Relaxed structures: CuGa2 with Al on 7 of 14 Ga sites

The cell and atoms relaxed within their starting symmetry. The learned potential PET-MAD chose the sites of any additives.

The crystal (Al7Cu7Ga7), relaxed in r2SCAN:
21
Lattice="6.2938 0.0067 -0.0086 1.2664 6.8621 -0.0266 2.5099 2.0799 7.3498" pbc="T T T"
Cu 0.004 0.01 0.01
Al 4.391 1.69 0.34
Ga 6.926 4.48 0.67
Cu 5.039 6.177 1.019
Ga 1.885 1.006 1.405
Ga 4.412 3.799 1.718
Cu 2.525 5.489 2.085
Ga 6.934 7.206 2.436
Al 1.898 3.115 2.777
Cu 6.293 4.812 3.12
Al 4.407 6.528 3.486
Al 5.628 2.459 3.837
Cu 3.76 4.152 4.171
Ga 8.169 5.845 4.535
Ga 3.145 1.771 4.903
Cu 7.541 3.447 5.227
Ga 5.662 5.137 5.575
Al 8.22 7.941 5.927
Cu 5.046 2.736 6.297
Al 3.164 4.448 6.633
Al 5.651 7.237 6.977
